Relaxed crystal structures

N2O (Pnma), relaxed in r2SCAN+rVV10:
{"group": "Pnma", "cell": {"a": 5.876, "b": 5.472, "c": 5.407}, "sites": [["N", "4c", 0.1314, 0.25, 0.0985], ["N", "4c", 0.1296, 0.25, 0.89], ["O", "4c", 0.1319, 0.25, 0.3169]]}

SrP6N12H4 (Fmm2), relaxed in r2SCAN+rVV10:
{"group": "Fmm2", "cell": {"a": 8.66, "b": 22.813, "c": 4.923}, "sites": [["Sr", "4a", 0, 0, 0.0008], ["P", "8c", 0, 0.2145, 0.4374], ["P", "16e", 0.1635, 0.0979, 0.4899], ["N", "8c", 0, 0.0721, 0.5824], ["N", "8c", 0, 0.2273, 0.1155], ["N", "16e", 0.1489, 0.1718, 0.5169], ["N", "16e", 0.1979, 0.0779, 0.1825], ["H", "16e", 0.2457, 0.1918, 0.0007]]}

SrP6N12H4 (Cmce), relaxed in r2SCAN+rVV10:
{"group": "Cmce", "cell": {"a": 8.674, "b": 4.93, "c": 22.782}, "sites": [["Sr", "4a", 0, 0, 0], ["P", "8f", 0, 0.4365, 0.2145], ["P", "16g", 0.1634, 0.4884, 0.0976], ["N", "8f", 0, 0.5794, 0.0718], ["N", "8f", 0, 0.1153, 0.2274], ["N", "16g", 0.1487, 0.5153, 0.1716], ["N", "16g", 0.1985, 0.1816, 0.0777], ["H", "16g", 0.2461, 0.0006, 0.1917]]}
